Relaxed surfaces of Hf3Si2 (P4/mbm)

Miller indices refer to the conventional cell with roughly a = 7.0 Å, c = 3.7 Å. A slab's termination, or an adsorbate's site, needn't be the most stable one. Unless it was free, the lattice is the bulk crystal's, which may come from another functional.

A (211) slab with OH added as an adsorbate (1 H, 36 Hf, 1 O and 24 Si atoms), relaxed in RPBE with the first 33 atoms held:
62
Lattice="10.2354 0 0 -4.8864 15.0398 0 0 0 22.2121" pbc="T T F"
Hf 0.209 0.054 6.493
Si -0.355 14.406 7.031
Si 3.236 3.131 7.086
Si 7.201 6.871 7.062
Si 5.895 10.635 7.085
Hf -0.319 6.502 7.218
Hf 2.353 14.025 7.233
Hf 4.881 5.38 7.489
Hf 0.283 11.745 7.527
Hf -2.688 12.904 7.47
Si 8.341 1.497 7.574
Hf 0.453 2.94 7.628
Hf 7.826 4.233 7.56
Si 0.727 9.036 7.561
Hf 3.109 10.46 7.574
Si 2.074 5.181 7.673
Si 4.747 12.743 7.657
Hf 5.547 1.879 7.953
Hf -2.028 9.403 7.96
Hf 2.567 0.832 8.426
Hf 5.372 8.391 8.55
Hf 2.398 7.386 9.29
Hf 5.059 14.889 9.45
Si 7.163 0.293 9.597
Si 5.978 4.001 9.608
Si -0.384 7.832 9.55
Si -1.599 11.53 9.591
Hf 7.532 6.371 9.831
Hf -0.022 13.859 9.811
Hf 3.166 3.756 9.881
Hf 0.231 5.063 9.856
Hf 5.834 11.307 9.901
Hf 2.906 12.583 9.856
Si 4.719 6.122 10.1
Si 3.534 9.831 10.114
Si -2.823 13.632 10.136
Si 0.85 2.292 10.163
Hf 0.749 10.277 10.254
Hf 8.303 2.741 10.42
Hf 5.327 1.737 11.155
Hf -2.136 9.271 11.228
Hf 2.495 0.712 11.753
Hf 5.144 8.235 11.756
Si 8.624 4.944 12.039
Si 1.081 12.45 11.998
Hf 0.001 7.191 12.093
Si 2.361 8.62 12.144
Hf 2.711 14.721 12.138
Si -0.261 1.087 12.154
Hf 5.816 4.746 12.224
Hf 2.863 5.891 12.15
Hf 5.534 13.417 12.187
Hf -1.716 12.24 12.369
Hf 0.78 3.619 12.494
Hf 3.438 11.132 12.484
Si 3.499 3.254 12.646
Si 7.463 6.996 12.625
Si 6.129 10.736 12.644
Si -0.064 14.552 12.61
Hf 0.303 10.162 13.272
O -1.067 11.342 14.354
H -1.846 10.935 14.774

A (211) slab with OH added as an adsorbate (1 H, 36 Hf, 1 O and 24 Si atoms), relaxed in RPBE with the first 33 atoms held:
62
Lattice="10.2354 0 0 -4.8864 15.0398 0 0 0 22.2121" pbc="T T F"
Hf 0.209 0.054 6.493
Si -0.355 14.406 7.031
Si 3.236 3.131 7.086
Si 7.201 6.871 7.062
Si 5.895 10.635 7.085
Hf -0.319 6.502 7.218
Hf 2.353 14.025 7.233
Hf 4.881 5.38 7.489
Hf 0.283 11.745 7.527
Hf -2.688 12.904 7.47
Si 8.341 1.497 7.574
Hf 0.453 2.94 7.628
Hf 7.826 4.233 7.56
Si 0.727 9.036 7.561
Hf 3.109 10.46 7.574
Si 2.074 5.181 7.673
Si 4.747 12.743 7.657
Hf 5.547 1.879 7.953
Hf -2.028 9.403 7.96
Hf 2.567 0.832 8.426
Hf 5.372 8.391 8.55
Hf 2.398 7.386 9.29
Hf 5.059 14.889 9.45
Si 7.163 0.293 9.597
Si 5.978 4.001 9.608
Si -0.384 7.832 9.55
Si -1.599 11.53 9.591
Hf 7.532 6.371 9.831
Hf -0.022 13.859 9.811
Hf 3.166 3.756 9.881
Hf 0.231 5.063 9.856
Hf 5.834 11.307 9.901
Hf 2.906 12.583 9.856
Si 4.72 6.125 10.103
Si 3.537 9.834 10.116
Si -2.825 13.639 10.119
Si 0.847 2.294 10.162
Hf 0.761 10.276 10.239
Hf 8.301 2.74 10.42
Hf 5.326 1.735 11.163
Hf -2.118 9.291 11.276
Hf 2.491 0.72 11.755
Hf 5.15 8.245 11.758
Si 8.622 4.944 12.042
Si -0.265 1.091 12.147
Hf 0.007 7.182 12.084
Si 2.358 8.63 12.132
Si 1.064 12.43 12.06
Hf 2.698 14.716 12.139
Hf 5.814 4.749 12.222
Hf 2.865 5.894 12.15
Hf -1.75 12.268 12.248
Hf 5.524 13.421 12.179
Hf 0.778 3.62 12.495
Hf 3.468 11.145 12.479
Si 3.495 3.256 12.647
Si 7.459 6.997 12.622
Si -0.078 14.532 12.621
Si 6.166 10.756 12.675
Hf 0.291 10.086 13.371
O 0.05 10.076 15.293
H -0.366 9.912 16.145

A (211) slab with OH added as an adsorbate (1 H, 36 Hf, 1 O and 24 Si atoms), relaxed in RPBE with the first 33 atoms held:
62
Lattice="10.2354 0 0 -4.8864 15.0398 0 0 0 22.2121" pbc="T T F"
Hf 0.209 0.054 6.493
Si -0.355 14.406 7.031
Si 3.236 3.131 7.086
Si 7.201 6.871 7.062
Si 5.895 10.635 7.085
Hf -0.319 6.502 7.218
Hf 2.353 14.025 7.233
Hf 4.881 5.38 7.489
Hf 0.283 11.745 7.527
Hf -2.688 12.904 7.47
Si 8.341 1.497 7.574
Hf 0.453 2.94 7.628
Hf 7.826 4.233 7.56
Si 0.727 9.036 7.561
Hf 3.109 10.46 7.574
Si 2.074 5.181 7.673
Si 4.747 12.743 7.657
Hf 5.547 1.879 7.953
Hf -2.028 9.403 7.96
Hf 2.567 0.832 8.426
Hf 5.372 8.391 8.55
Hf 2.398 7.386 9.29
Hf 5.059 14.889 9.45
Si 7.163 0.293 9.597
Si 5.978 4.001 9.608
Si -0.384 7.832 9.55
Si -1.599 11.53 9.591
Hf 7.532 6.371 9.831
Hf -0.022 13.859 9.811
Hf 3.166 3.756 9.881
Hf 0.231 5.063 9.856
Hf 5.834 11.307 9.901
Hf 2.906 12.583 9.856
Si 4.72 6.131 10.106
Si 3.536 9.841 10.13
Si -2.82 13.64 10.114
Si 0.846 2.296 10.158
Hf 0.75 10.265 10.244
Hf 8.291 2.736 10.431
Hf 5.318 1.741 11.161
Hf -2.113 9.289 11.269
Hf 2.493 0.717 11.753
Hf 5.141 8.256 11.771
Si 8.621 4.946 12.041
Si 1.012 12.399 11.978
Si -0.268 1.118 12.087
Hf 0.017 7.186 12.082
Hf 5.809 4.755 12.224
Hf 2.871 5.896 12.153
Si 2.362 8.643 12.155
Hf -1.751 12.275 12.238
Hf 5.55 13.428 12.168
Hf 2.696 14.634 12.16
Hf 0.779 3.636 12.496
Hf 3.428 11.198 12.524
Si 7.461 6.997 12.626
Si -0.07 14.532 12.637
Si 3.496 3.257 12.657
Si 6.182 10.743 12.664
Hf 0.239 10.067 13.205
O 3.807 13.195 13.622
H 3.951 13.303 14.579

A (201) slab (18 Hf and 12 Si atoms), relaxed in RPBE:
30
Lattice="7.0721 0 0 0 10.2354 0 0 0 21.3798" pbc="T T F"
Si 4.472 3.255 7.455
Si 6.136 8.373 7.455
Hf 4.823 0.462 7.884
Hf 5.785 5.58 7.884
Hf 7.039 2.728 8.212
Hf 3.569 7.846 8.212
Si 2.655 2.074 8.628
Hf 2.35 4.853 8.558
Si 0.881 7.192 8.628
Hf 1.186 9.971 8.558
Si 6.205 0.855 10.084
Si 4.403 5.973 10.084
Hf 4.767 3.162 10.318
Hf 5.841 8.28 10.318
Hf 3.536 0.231 10.69
Hf 0 5.349 10.69
Hf 1.231 2.418 11.062
Hf 2.305 7.536 11.062
Si 2.669 4.725 11.296
Si 0.867 9.843 11.296
Hf 5.886 0.727 12.822
Si 6.191 3.506 12.752
Hf 4.722 5.845 12.822
Si 4.417 8.624 12.752
Hf 3.503 2.852 13.168
Hf 0.033 7.97 13.168
Hf 2.249 0.001 13.496
Hf 1.287 5.118 13.496
Si 0.936 2.325 13.925
Si 2.6 7.443 13.925

A (201) slab with H added as an adsorbate (1 H, 18 Hf and 12 Si atoms), relaxed in RPBE with the first 16 atoms held:
31
Lattice="7.0721 0 0 0 10.2354 0 0 0 21.3798" pbc="T T F"
Si 4.472 3.255 6.205
Si 6.136 8.373 6.205
Hf 4.823 0.462 6.634
Hf 5.785 5.58 6.634
Hf 7.039 2.728 6.962
Hf 3.569 7.846 6.962
Hf 2.35 4.853 7.308
Hf 1.186 9.971 7.308
Si 2.655 2.074 7.378
Si 0.881 7.192 7.378
Si 6.205 0.855 8.834
Si 4.403 5.973 8.834
Hf 4.767 3.162 9.068
Hf 5.841 8.28 9.068
Hf 3.536 0.231 9.44
Hf 0 5.349 9.44
Hf 1.233 2.43 9.814
Hf 2.31 7.537 9.814
Si 0.874 9.853 10.044
Si 2.666 4.734 10.059
Si 6.195 3.489 11.46
Si 4.415 8.632 11.5
Hf 5.891 0.733 11.573
Hf 4.761 5.845 11.616
Hf 3.511 2.855 11.928
Hf 0.022 7.957 11.894
Hf 1.223 5.143 12.235
Hf 2.249 0.007 12.253
Si 0.95 2.333 12.683
Si 2.597 7.448 12.672
H 6.509 6.261 12.901

A (201) slab with OH added as an adsorbate (1 H, 18 Hf, 1 O and 12 Si atoms), relaxed in RPBE with the first 16 atoms held:
32
Lattice="7.0721 0 0 0 10.2354 0 0 0 21.3798" pbc="T T F"
Si 4.472 3.255 6.205
Si 6.136 8.373 6.205
Hf 4.823 0.462 6.634
Hf 5.785 5.58 6.634
Hf 7.039 2.728 6.962
Hf 3.569 7.846 6.962
Hf 2.35 4.853 7.308
Hf 1.186 9.971 7.308
Si 2.655 2.074 7.378
Si 0.881 7.192 7.378
Si 6.205 0.855 8.834
Si 4.403 5.973 8.834
Hf 4.767 3.162 9.068
Hf 5.841 8.28 9.068
Hf 3.536 0.231 9.44
Hf 0 5.349 9.44
Hf 1.238 2.427 9.816
Hf 2.31 7.54 9.807
Si 0.874 9.856 10.043
Si 2.664 4.737 10.065
Si 6.201 3.466 11.42
Si 4.405 8.651 11.466
Hf 5.901 0.729 11.583
Hf 4.773 5.836 11.631
Hf 3.518 2.853 11.92
Hf 0.043 7.991 11.91
Hf 2.246 0.015 12.251
Hf 1.213 5.133 12.258
Si 2.635 7.455 12.649
Si 0.957 2.348 12.692
O 6.441 6.277 13.21
H 6.259 6.413 14.156

A (211) slab with N added as an adsorbate (36 Hf, 1 N and 24 Si atoms), relaxed in RPBE with the first 33 atoms held:
61
Lattice="10.2354 0 0 -4.8864 15.0398 0 0 0 22.2121" pbc="T T F"
Hf 0.209 0.054 6.493
Si -0.355 14.406 7.031
Si 3.236 3.131 7.086
Si 7.201 6.871 7.062
Si 5.895 10.635 7.085
Hf -0.319 6.502 7.218
Hf 2.353 14.025 7.233
Hf 4.881 5.38 7.489
Hf 0.283 11.745 7.527
Hf -2.688 12.904 7.47
Si 8.341 1.497 7.574
Hf 0.453 2.94 7.628
Hf 7.826 4.233 7.56
Si 0.727 9.036 7.561
Hf 3.109 10.46 7.574
Si 2.074 5.181 7.673
Si 4.747 12.743 7.657
Hf 5.547 1.879 7.953
Hf -2.028 9.403 7.96
Hf 2.567 0.832 8.426
Hf 5.372 8.391 8.55
Hf 2.398 7.386 9.29
Hf 5.059 14.889 9.45
Si 7.163 0.293 9.597
Si 5.978 4.001 9.608
Si -0.384 7.832 9.55
Si -1.599 11.53 9.591
Hf 7.532 6.371 9.831
Hf -0.022 13.859 9.811
Hf 3.166 3.756 9.881
Hf 0.231 5.063 9.856
Hf 5.834 11.307 9.901
Hf 2.906 12.583 9.856
Si 4.721 6.134 10.106
Si 3.535 9.852 10.143
Si -2.808 13.65 10.129
Si 0.847 2.303 10.159
Hf 0.749 10.258 10.235
Hf 8.297 2.752 10.401
Hf 5.328 1.735 11.16
Hf -2.107 9.279 11.256
Hf 2.518 0.758 11.747
Hf 5.16 8.247 11.768
Si 1.005 12.384 11.947
Si -1.602 4.947 12.038
Si -0.249 1.155 12.056
Hf 0.032 7.194 12.078
Hf 5.823 4.747 12.224
Hf 2.886 5.906 12.159
Si 2.375 8.658 12.156
Hf -1.694 12.248 12.239
Hf 5.635 13.46 12.325
Hf 2.739 14.576 12.279
Hf 0.796 3.651 12.501
Si 7.468 6.994 12.623
Si 6.226 10.746 12.647
Hf 3.457 11.296 12.587
Si -0.073 14.534 12.635
Si 3.511 3.263 12.658
Hf 0.235 10.051 13.213
N 3.852 13.208 13.297

A (211) slab with N added as an adsorbate (36 Hf, 1 N and 24 Si atoms), relaxed in RPBE with the first 33 atoms held:
61
Lattice="10.2354 0 0 -4.8864 15.0398 0 0 0 22.2121" pbc="T T F"
Hf 0.209 0.054 6.493
Si -0.355 14.406 7.031
Si 3.236 3.131 7.086
Si 7.201 6.871 7.062
Si 5.895 10.635 7.085
Hf -0.319 6.502 7.218
Hf 2.353 14.025 7.233
Hf 4.881 5.38 7.489
Hf 0.283 11.745 7.527
Hf -2.688 12.904 7.47
Si 8.341 1.497 7.574
Hf 0.453 2.94 7.628
Hf 7.826 4.233 7.56
Si 0.727 9.036 7.561
Hf 3.109 10.46 7.574
Si 2.074 5.181 7.673
Si 4.747 12.743 7.657
Hf 5.547 1.879 7.953
Hf -2.028 9.403 7.96
Hf 2.567 0.832 8.426
Hf 5.372 8.391 8.55
Hf 2.398 7.386 9.29
Hf 5.059 14.889 9.45
Si 7.163 0.293 9.597
Si 5.978 4.001 9.608
Si -0.384 7.832 9.55
Si -1.599 11.53 9.591
Hf 7.532 6.371 9.831
Hf -0.022 13.859 9.811
Hf 3.166 3.756 9.881
Hf 0.231 5.063 9.856
Hf 5.834 11.307 9.901
Hf 2.906 12.583 9.856
Si 4.713 6.119 10.099
Si 3.531 9.829 10.109
Si -2.811 13.642 10.106
Si 0.836 2.299 10.161
Hf 0.759 10.284 10.262
Hf 8.286 2.744 10.396
Hf 5.243 1.751 11.098
Hf -2.122 9.277 11.284
Hf 2.464 0.726 11.761
Hf 5.131 8.219 11.756
Si 8.599 4.926 12.036
Si -0.275 1.095 12.136
Hf 2.858 5.875 12.148
Hf -0.028 7.146 12.08
Si 2.301 8.552 12.117
Si 0.91 12.379 12.056
Hf 5.49 13.403 12.117
Hf 5.801 4.728 12.22
N 3.439 13.045 12.232
Hf 2.594 14.881 12.158
Hf -1.785 12.25 12.251
Hf 0.764 3.63 12.497
Hf 3.406 11.004 12.527
Si 7.437 6.981 12.627
Si -0.116 14.544 12.65
Si 3.471 3.241 12.655
Si 6.132 10.738 12.685
Hf 0.232 10.044 13.214

A (201) slab with N added as an adsorbate (18 Hf, 1 N and 12 Si atoms), relaxed in RPBE with the first 16 atoms held:
31
Lattice="7.0721 0 0 0 10.2354 0 0 0 21.3798" pbc="T T F"
Si 4.472 3.255 6.205
Si 6.136 8.373 6.205
Hf 4.823 0.462 6.634
Hf 5.785 5.58 6.634
Hf 7.039 2.728 6.962
Hf 3.569 7.846 6.962
Hf 2.35 4.853 7.308
Hf 1.186 9.971 7.308
Si 2.655 2.074 7.378
Si 0.881 7.192 7.378
Si 6.205 0.855 8.834
Si 4.403 5.973 8.834
Hf 4.767 3.162 9.068
Hf 5.841 8.28 9.068
Hf 3.536 0.231 9.44
Hf 0 5.349 9.44
Hf 1.255 2.442 9.806
Hf 2.284 7.555 9.801
Si 2.66 4.773 10.071
Si 0.889 9.889 10.118
Si 6.197 3.571 11.425
Si 4.404 8.581 11.378
Hf 4.743 5.901 11.576
Hf 5.742 0.773 11.712
Hf 0.027 7.987 11.933
Hf 3.493 2.967 12.068
Hf 1.227 5.181 12.272
Hf 2.436 0.076 12.381
Si 0.864 2.386 12.641
Si 2.59 7.48 12.686
N 4.075 1.194 12.89

A (201) slab with N added as an adsorbate (18 Hf, 1 N and 12 Si atoms), relaxed in RPBE with the first 16 atoms held:
31
Lattice="7.0721 0 0 0 10.2354 0 0 0 21.3798" pbc="T T F"
Si 4.472 3.255 6.205
Si 6.136 8.373 6.205
Hf 4.823 0.462 6.634
Hf 5.785 5.58 6.634
Hf 7.039 2.728 6.962
Hf 3.569 7.846 6.962
Hf 2.35 4.853 7.308
Hf 1.186 9.971 7.308
Si 2.655 2.074 7.378
Si 0.881 7.192 7.378
Si 6.205 0.855 8.834
Si 4.403 5.973 8.834
Hf 4.767 3.162 9.068
Hf 5.841 8.28 9.068
Hf 3.536 0.231 9.44
Hf 0 5.349 9.44
Hf 1.201 2.439 9.783
Hf 2.321 7.527 9.827
Si 2.649 4.738 10.027
Si 0.9 9.821 10.013
Si 6.179 3.484 11.509
Si 4.435 8.452 11.463
Hf 5.952 0.677 11.562
Hf 4.698 5.79 11.577
N 3.893 0.767 11.831
Hf 3.479 2.798 11.839
Hf 7.056 7.879 11.862
Hf 1.281 5.096 12.251
Hf 2.117 10.137 12.304
Si 0.926 2.322 12.683
Si 2.556 7.419 12.721

A (211) slab (48 Hf and 32 Si atoms), relaxed in r2SCAN:
80
Lattice="10.127 0 0 -4.8405 14.8886 0 0 0 24.5153" pbc="T T F"
Hf 0.278 0.095 7.754
Si 7.145 6.827 8.3
Si 5.832 10.543 8.331
Si -0.363 14.285 8.277
Si 3.205 3.109 8.362
Hf 2.335 13.881 8.446
Hf -0.283 6.438 8.46
Hf 7.751 4.202 8.741
Hf -2.663 12.807 8.743
Si 8.278 1.472 8.789
Hf 4.839 5.375 8.751
Si 0.736 8.952 8.817
Hf 0.295 11.643 8.762
Si 4.7 12.641 8.848
Hf 0.461 2.937 8.913
Si 2.073 5.134 8.938
Hf 3.085 10.363 8.857
Hf 5.51 1.879 9.167
Hf -1.986 9.331 9.165
Hf 2.58 0.85 9.731
Hf 5.369 8.342 9.872
Hf 2.388 7.304 10.532
Hf 5.03 14.733 10.656
Si 7.134 0.278 10.777
Si 5.925 3.989 10.781
Si -0.364 7.741 10.772
Si -1.578 11.426 10.792
Hf 7.477 6.288 11.02
Hf -0.023 13.744 11.008
Hf 3.158 3.73 11.119
Hf 0.249 5.025 11.104
Hf 5.769 11.219 11.097
Hf 2.844 12.45 11.052
Si 4.698 6.065 11.346
Si 0.851 2.318 11.442
Si 3.493 9.756 11.36
Hf 0.717 10.166 11.448
Si -2.772 13.499 11.377
Hf 8.214 2.715 11.454
Hf -2.228 9.159 12.237
Hf 5.317 1.723 12.278
Hf 2.372 0.715 13.067
Hf 5.002 8.167 13.061
Si 2.238 8.564 13.073
Si 1.021 12.271 13.138
Si 9.723 1.125 13.156
Si 8.518 4.817 13.169
Hf 2.84 5.857 13.411
Hf -0.069 7.152 13.397
Hf 2.607 14.552 13.418
Hf 5.739 4.594 13.496
Hf -1.729 12.026 13.507
Hf 5.532 13.32 13.464
Si 3.453 3.141 13.743
Si 7.292 6.893 13.734
Si 6.082 10.603 13.739
Si -0.173 14.344 13.723
Hf 3.346 11.037 13.859
Hf 0.702 3.578 13.983
Hf 7.847 2.54 14.644
Hf 0.51 10.031 14.785
Hf -2.421 9.003 15.349
Hf 5.075 1.55 15.35
Si 1.017 5.747 15.577
Hf 2.629 7.945 15.602
Hf 0.004 0.519 15.659
Si 2.354 1.929 15.699
Si 4.938 9.41 15.726
Si 3.676 13.129 15.667
Hf -1.749 5.507 15.764
Hf 5.466 6.68 15.774
Hf 0.912 12.963 15.772
Hf -2.046 14.127 15.753
Hf 3.372 4.444 16.056
Hf 6.041 11.889 16.069
Si 7.384 0.339 16.185
Si 6.071 4.055 16.215
Si -0.115 7.773 16.154
Si -1.388 11.485 16.238
Hf 2.811 10.787 16.761

A (211) slab with F added as an adsorbate (1 F, 48 Hf and 32 Si atoms), relaxed in r2SCAN with the first 41 atoms held:
81
Lattice="10.127 0 0 -4.8405 14.8886 0 0 0 24.5153" pbc="T T F"
Hf 0.278 0.095 6.504
Si -0.363 14.285 7.027
Si 3.205 3.109 7.112
Si 7.145 6.827 7.05
Si 5.832 10.543 7.081
Hf -0.283 6.438 7.21
Hf 2.335 13.881 7.196
Si 8.278 1.472 7.539
Hf 7.751 4.202 7.491
Hf 4.839 5.375 7.501
Hf 0.295 11.643 7.512
Hf -2.663 12.807 7.493
Si 0.736 8.952 7.567
Hf 3.085 10.363 7.607
Si 4.7 12.641 7.598
Hf 0.461 2.937 7.663
Si 2.073 5.134 7.688
Hf 5.51 1.879 7.917
Hf -1.986 9.331 7.915
Hf 2.58 0.85 8.481
Hf 5.369 8.342 8.622
Hf 2.388 7.304 9.282
Hf 5.03 14.733 9.406
Si 7.134 0.278 9.527
Si 5.925 3.989 9.531
Si -0.364 7.741 9.522
Si -1.578 11.426 9.542
Hf 7.477 6.288 9.77
Hf 5.769 11.219 9.847
Hf 2.844 12.45 9.802
Hf -0.023 13.744 9.758
Hf 3.158 3.73 9.869
Hf 0.249 5.025 9.854
Si 4.698 6.065 10.096
Si 3.493 9.756 10.11
Si -2.772 13.499 10.127
Si 0.851 2.318 10.192
Hf 8.214 2.715 10.204
Hf 0.717 10.166 10.198
Hf 5.317 1.723 11.028
Hf -2.228 9.159 10.987
Hf 2.371 0.713 11.819
Hf 5 8.165 11.814
Si 2.237 8.565 11.831
Si 9.723 1.126 11.901
Si 8.521 4.816 11.918
Si 1.015 12.276 11.913
Hf -0.069 7.148 12.142
Hf 5.741 4.593 12.244
Hf 2.847 5.858 12.172
Hf -1.74 12.029 12.245
Hf 5.526 13.319 12.203
Hf 2.596 14.562 12.159
Si 3.458 3.138 12.493
Si 7.292 6.889 12.481
Si 6.078 10.6 12.482
Si -0.177 14.338 12.489
Hf 3.341 11.038 12.606
Hf 0.708 3.576 12.733
Hf 7.849 2.541 13.387
Hf 0.494 10.018 13.507
Hf 5.084 1.539 14.102
Hf -2.427 8.998 14.092
Si 1.018 5.744 14.33
Si 3.711 13.167 14.328
Hf 0.017 0.542 14.404
Hf 2.614 7.951 14.363
Si 2.365 1.923 14.454
Hf -1.749 5.505 14.512
Hf 5.457 6.677 14.522
Si 4.948 9.4 14.477
Hf -2.038 14.119 14.513
Hf 0.919 12.942 14.64
Hf 3.37 4.43 14.808
Hf 6.026 11.878 14.822
Si 7.407 0.353 14.922
Si -0.118 7.769 14.898
Si 6.071 4.055 14.962
Si -1.419 11.463 14.951
Hf 2.893 10.882 15.57
F 1.611 12.131 16.564

A (211) slab with F added as an adsorbate (1 F, 48 Hf and 32 Si atoms), relaxed in r2SCAN with the first 41 atoms held:
81
Lattice="10.127 0 0 -4.8405 14.8886 0 0 0 24.5153" pbc="T T F"
Hf 0.278 0.095 6.504
Si -0.363 14.285 7.027
Si 3.205 3.109 7.112
Si 7.145 6.827 7.05
Si 5.832 10.543 7.081
Hf -0.283 6.438 7.21
Hf 2.335 13.881 7.196
Si 8.278 1.472 7.539
Hf 7.751 4.202 7.491
Hf 4.839 5.375 7.501
Hf 0.295 11.643 7.512
Hf -2.663 12.807 7.493
Si 0.736 8.952 7.567
Hf 3.085 10.363 7.607
Si 4.7 12.641 7.598
Hf 0.461 2.937 7.663
Si 2.073 5.134 7.688
Hf 5.51 1.879 7.917
Hf -1.986 9.331 7.915
Hf 2.58 0.85 8.481
Hf 5.369 8.342 8.622
Hf 2.388 7.304 9.282
Hf 5.03 14.733 9.406
Si 7.134 0.278 9.527
Si 5.925 3.989 9.531
Si -0.364 7.741 9.522
Si -1.578 11.426 9.542
Hf 7.477 6.288 9.77
Hf 5.769 11.219 9.847
Hf 2.844 12.45 9.802
Hf -0.023 13.744 9.758
Hf 3.158 3.73 9.869
Hf 0.249 5.025 9.854
Si 4.698 6.065 10.096
Si 3.493 9.756 10.11
Si -2.772 13.499 10.127
Si 0.851 2.318 10.192
Hf 8.214 2.715 10.204
Hf 0.717 10.166 10.198
Hf 5.317 1.723 11.028
Hf -2.228 9.159 10.987
Hf 2.372 0.718 11.818
Hf 5.007 8.165 11.815
Si 2.25 8.559 11.841
Si 9.724 1.121 11.904
Si 8.524 4.822 11.916
Si 1.018 12.272 11.885
Hf -0.059 7.162 12.14
Hf 5.743 4.6 12.246
Hf 2.84 5.858 12.158
Hf 5.533 13.319 12.216
Hf 2.608 14.551 12.167
Hf -1.726 12.03 12.262
Si 3.455 3.147 12.499
Si 7.309 6.899 12.48
Si 6.084 10.608 12.49
Si -0.172 14.351 12.477
Hf 3.34 11.036 12.604
Hf 0.705 3.567 12.719
Hf 7.843 2.54 13.383
Hf 0.499 10.037 13.524
Hf 5.065 1.564 14.107
Hf -2.414 9.003 14.106
Si 0.989 5.728 14.269
Hf 0.002 0.516 14.409
Hf 2.648 7.901 14.412
Si 4.94 9.44 14.435
Si 3.674 13.127 14.416
Si 2.346 1.943 14.471
Hf -1.753 5.514 14.516
Hf 5.502 6.681 14.505
Hf 0.912 12.964 14.52
Hf -2.05 14.136 14.505
Hf 3.375 4.476 14.811
Hf 6.044 11.9 14.827
Si 7.379 0.342 14.927
Si -0.097 7.77 14.899
Si 6.098 4.04 14.954
Si -1.387 11.489 14.993
Hf 2.797 10.767 15.496
F 3.783 6.482 15.848

A (211) slab with F added as an adsorbate (1 F, 48 Hf and 32 Si atoms), relaxed in r2SCAN with the first 41 atoms held:
81
Lattice="10.127 0 0 -4.8405 14.8886 0 0 0 24.5153" pbc="T T F"
Hf 0.278 0.095 6.504
Si -0.363 14.285 7.027
Si 3.205 3.109 7.112
Si 7.145 6.827 7.05
Si 5.832 10.543 7.081
Hf -0.283 6.438 7.21
Hf 2.335 13.881 7.196
Si 8.278 1.472 7.539
Hf 7.751 4.202 7.491
Hf 4.839 5.375 7.501
Hf 0.295 11.643 7.512
Hf -2.663 12.807 7.493
Si 0.736 8.952 7.567
Hf 3.085 10.363 7.607
Si 4.7 12.641 7.598
Hf 0.461 2.937 7.663
Si 2.073 5.134 7.688
Hf 5.51 1.879 7.917
Hf -1.986 9.331 7.915
Hf 2.58 0.85 8.481
Hf 5.369 8.342 8.622
Hf 2.388 7.304 9.282
Hf 5.03 14.733 9.406
Si 7.134 0.278 9.527
Si 5.925 3.989 9.531
Si -0.364 7.741 9.522
Si -1.578 11.426 9.542
Hf 7.477 6.288 9.77
Hf 5.769 11.219 9.847
Hf 2.844 12.45 9.802
Hf -0.023 13.744 9.758
Hf 3.158 3.73 9.869
Hf 0.249 5.025 9.854
Si 4.698 6.065 10.096
Si 3.493 9.756 10.11
Si -2.772 13.499 10.127
Si 0.851 2.318 10.192
Hf 8.214 2.715 10.204
Hf 0.717 10.166 10.198
Hf 5.317 1.723 11.028
Hf -2.228 9.159 10.987
Hf 2.37 0.715 11.817
Hf 5.001 8.169 11.816
Si 2.237 8.571 11.834
Si 9.72 1.123 11.903
Si 8.518 4.817 11.919
Si 1.023 12.265 11.897
Hf -0.067 7.15 12.142
Hf 5.74 4.594 12.244
Hf 2.842 5.856 12.162
Hf 5.534 13.321 12.214
Hf 2.602 14.549 12.168
Hf -1.73 12.026 12.254
Si 3.454 3.141 12.492
Si 7.293 6.894 12.484
Si 6.086 10.604 12.488
Si -0.173 14.342 12.472
Hf 3.356 11.043 12.593
Hf 0.703 3.576 12.73
Hf 7.845 2.54 13.394
Hf 0.503 10.027 13.535
Hf 5.074 1.548 14.102
Hf -2.418 9.003 14.101
Si 1.015 5.744 14.329
Hf 0.001 0.531 14.408
Si 2.354 1.929 14.441
Hf 2.629 7.939 14.356
Si 3.678 13.144 14.418
Hf -1.749 5.507 14.514
Hf 5.468 6.678 14.526
Si 4.949 9.404 14.477
Hf 0.899 12.968 14.528
Hf -2.049 14.128 14.503
Hf 3.37 4.438 14.807
Hf 6.046 11.89 14.821
Si 7.384 0.338 14.932
Si -0.114 7.77 14.899
Si 6.068 4.053 14.962
Si -1.389 11.481 14.981
Hf 2.882 10.805 15.655
F 2.593 10.741 17.539

A (201) slab (24 Hf and 16 Si atoms), relaxed in r2SCAN:
40
Lattice="7.0014 0 0 0 10.127 0 0 0 23.838" pbc="T T F"
Si 4.419 3.239 7.447
Si 6.083 8.302 7.447
Hf 4.799 0.478 7.886
Hf 5.703 5.541 7.886
Hf 6.967 2.731 8.215
Hf 3.535 7.795 8.215
Si 2.614 2.06 8.58
Hf 2.33 4.809 8.583
Si 0.887 7.123 8.58
Hf 1.171 9.873 8.583
Si 6.147 0.872 10.077
Si 4.355 5.936 10.077
Hf 4.67 3.141 10.272
Hf 5.832 8.205 10.272
Hf 3.492 0.203 10.615
Hf 0.009 5.267 10.615
Hf 1.262 2.404 11.016
Hf 2.239 7.468 11.016
Si 2.634 4.717 11.306
Si 0.866 9.781 11.306
Si 6.135 3.436 12.532
Si 4.367 8.499 12.532
Hf 5.74 0.685 12.822
Hf 4.762 5.748 12.822
Hf 3.509 2.886 13.223
Hf 6.993 7.949 13.223
Hf 1.169 5.012 13.566
Hf 2.332 10.075 13.566
Si 0.854 2.217 13.761
Si 2.647 7.28 13.761
Si 4.388 1.03 15.258
Hf 5.83 3.344 15.255
Si 6.115 6.093 15.258
Hf 4.672 8.407 15.255
Hf 0.034 0.358 15.623
Hf 3.466 5.422 15.623
Hf 2.203 2.612 15.953
Hf 1.298 7.675 15.953
Si 0.919 4.914 16.391
Si 2.582 9.977 16.391
